Relaxed structures from a DFT study of Te on P's site at the antiphase boundary on (110) in GaP (F-43m); after sliding sideways from the ideal structure

They can include metastable forms, forms that only their symmetry keeps from distorting, and reference structures, such as a clean host or a free molecule. Many lattices were held, and may come from another functional. Learned potentials proposed many of the starting structures, and made any amorphous part.

A periodic cell with the fault and a point defect at one site (108 Ga, 107 P and 1 Te atoms, charge +1), relaxed in r2SCAN:
216
Lattice="0 10.9329 0 -11.5961 0 0 0 0 34.8195" pbc="T T T"
P -7.732 4.303 0.937
P -3.866 4.302 0.938
P -0.001 4.303 0.937
P -7.732 9.769 0.937
P -3.866 9.769 0.938
P -0.001 9.769 0.937
Ga -9.664 2.94 0.951
Ga -5.799 2.939 0.953
Ga -1.934 2.939 0.953
Ga -9.664 8.406 0.953
Ga -5.799 8.406 0.953
Ga -1.934 8.406 0.953
Ga -7.731 0.207 2.853
Ga -3.866 0.207 2.853
Ga -0.001 0.207 2.853
P -9.664 1.57 2.893
P -5.799 1.571 2.896
P -1.933 1.571 2.896
Ga -7.731 5.673 2.854
Ga -3.866 5.673 2.854
Ga -0.001 5.673 2.853
P -9.664 7.037 2.896
P -5.798 7.037 2.896
P -1.934 7.037 2.896
Ga -9.664 2.958 4.818
Ga -5.799 2.957 4.824
Ga -1.933 2.956 4.824
P -7.731 4.314 4.775
P -3.866 4.313 4.775
P -0.001 4.314 4.775
Ga -9.664 8.423 4.824
Ga -5.798 8.423 4.823
Ga -1.934 8.423 4.823
P -7.731 9.779 4.773
P -3.866 9.781 4.775
P -0.001 9.779 4.773
P -9.664 1.502 6.732
P -5.799 1.502 6.744
P -1.932 1.502 6.744
P -9.664 6.971 6.746
P -5.797 6.97 6.743
P -1.934 6.97 6.743
Ga -7.731 0.087 6.776
Ga -3.866 0.087 6.779
Ga 0 0.087 6.776
Ga -7.731 5.557 6.778
Ga -3.866 5.554 6.779
Ga 0 5.557 6.778
P -9.664 2.594 8.648
Ga -7.729 4.011 8.619
Ga -3.866 4.005 8.619
Ga -0.002 4.011 8.619
Ga -7.73 9.474 8.619
Ga -3.865 9.475 8.622
Ga -0.001 9.473 8.62
P -5.8 2.592 8.665
P -1.931 2.592 8.665
P -9.663 8.058 8.67
P -5.797 8.057 8.666
P -1.933 8.057 8.666
Ga -9.663 1.135 10.537
Ga -5.799 1.142 10.573
Ga -1.932 1.143 10.573
P -7.73 5.247 10.638
P -3.866 5.239 10.635
P -0.001 5.247 10.638
Ga -9.664 6.603 10.578
Ga -5.792 6.6 10.571
Ga -1.939 6.601 10.571
P -7.73 10.714 10.635
P -3.865 10.724 10.633
P -0.001 10.714 10.635
P -9.664 2.536 12.47
P -5.792 2.526 12.52
P -1.938 2.526 12.52
P -9.663 7.989 12.521
P -5.779 7.993 12.505
P -1.951 7.993 12.506
Ga -7.715 9.335 12.536
Ga -0.015 9.335 12.536
Ga -3.865 9.379 12.55
Ga -7.715 3.891 12.552
Ga -3.865 3.902 12.562
Ga -0.015 3.891 12.552
Ga -9.663 1.004 14.243
Ga -5.791 1.17 14.457
Ga -1.94 1.17 14.456
P -7.712 5.299 14.46
P -3.865 5.265 14.494
P -0.018 5.299 14.46
Ga -9.663 6.647 14.475
Ga -5.776 6.661 14.458
Ga -1.954 6.661 14.459
P -7.698 10.69 14.474
P -3.865 10.73 14.493
P -0.033 10.691 14.474
Te -9.663 2.521 16.426
P -5.767 2.514 16.427
P -1.962 2.514 16.426
Ga -3.865 3.909 16.427
Ga -7.517 4.061 16.426
Ga -0.213 4.061 16.426
P -9.663 7.994 16.427
P -5.792 7.999 16.427
P -1.938 7.999 16.427
Ga -11.595 9.353 16.426
Ga -7.732 9.353 16.427
Ga -3.865 9.375 16.427
Ga -5.791 1.17 18.396
Ga -1.939 1.17 18.396
P -7.713 5.298 18.393
P -3.865 5.265 18.36
P -0.018 5.299 18.394
Ga -9.663 6.647 18.379
Ga -5.777 6.66 18.395
Ga -1.954 6.66 18.395
P -7.698 10.69 18.379
P -3.865 10.73 18.36
P -0.032 10.69 18.379
Ga -9.663 1.003 18.61
P -5.792 2.525 20.334
P -1.938 2.525 20.333
Ga -7.715 3.89 20.301
Ga -3.865 3.901 20.291
Ga -0.015 3.89 20.301
P -9.663 7.988 20.333
P -5.779 7.992 20.348
P -1.951 7.993 20.348
Ga -7.715 9.335 20.317
Ga -0.015 9.335 20.317
Ga -3.865 9.379 20.303
P -9.663 2.535 20.383
P -7.729 5.246 22.215
P -3.865 5.239 22.218
P -0.001 5.246 22.215
P -7.729 10.713 22.218
P -3.865 10.723 22.221
P -0.001 10.713 22.218
Ga -9.663 1.134 22.315
Ga -5.798 1.141 22.28
Ga -1.931 1.141 22.28
Ga -9.663 6.602 22.275
Ga -5.792 6.6 22.282
Ga -1.939 6.6 22.282
P -9.663 2.593 24.204
P -5.799 2.592 24.188
P -1.931 2.592 24.188
Ga -7.729 4.009 24.233
Ga -3.865 4.004 24.234
Ga -0.001 4.009 24.233
P -9.663 8.057 24.183
P -5.797 8.056 24.186
P -1.933 8.056 24.187
Ga -7.729 9.473 24.233
Ga -3.865 9.473 24.231
Ga 0 9.472 24.233
Ga -7.73 0.086 26.077
Ga -3.865 0.087 26.074
Ga 0 0.086 26.077
P -9.663 1.501 26.12
P -5.798 1.502 26.109
P -1.932 1.501 26.108
Ga -7.73 5.556 26.074
Ga -3.865 5.553 26.074
Ga 0 5.557 26.074
P -9.663 6.97 26.107
P -5.797 6.969 26.109
P -1.933 6.969 26.109
Ga -9.664 2.957 28.035
Ga -5.798 2.956 28.028
Ga -1.933 2.956 28.028
Ga -9.664 8.423 28.029
Ga -5.797 8.423 28.029
Ga -1.934 8.423 28.029
P -7.731 4.314 28.077
P -3.866 4.313 28.077
P 0 4.314 28.077
P -7.731 9.779 28.079
P -3.866 9.781 28.078
P -0.001 9.779 28.079
Ga -7.731 0.207 30
Ga -3.866 0.207 29.999
Ga -0.001 0.207 30
P -9.664 1.57 29.959
P -5.799 1.571 29.956
P -1.933 1.571 29.956
Ga -7.731 5.673 29.999
Ga -3.866 5.672 29.999
Ga -0.001 5.673 29.999
P -9.664 7.036 29.956
P -5.798 7.037 29.956
P -1.934 7.037 29.956
Ga -9.664 2.94 31.9
Ga -5.799 2.94 31.899
Ga -1.934 2.94 31.899
P -7.732 4.303 31.915
P -3.866 4.302 31.915
P -0.001 4.303 31.915
Ga -9.664 8.406 31.899
Ga -5.799 8.406 31.899
Ga -1.934 8.406 31.899
P -7.732 9.769 31.915
P -3.866 9.769 31.915
P -0.001 9.769 31.915
Ga -7.732 0.206 33.836
Ga -3.867 0.206 33.836
Ga -0.001 0.206 33.836
P -9.665 1.571 33.836
P -5.799 1.571 33.836
P -1.934 1.571 33.836
Ga -7.732 5.673 33.836
Ga -3.867 5.673 33.836
Ga -0.001 5.673 33.836
P -9.665 7.038 33.836
P -5.799 7.038 33.836
P -1.934 7.038 33.836
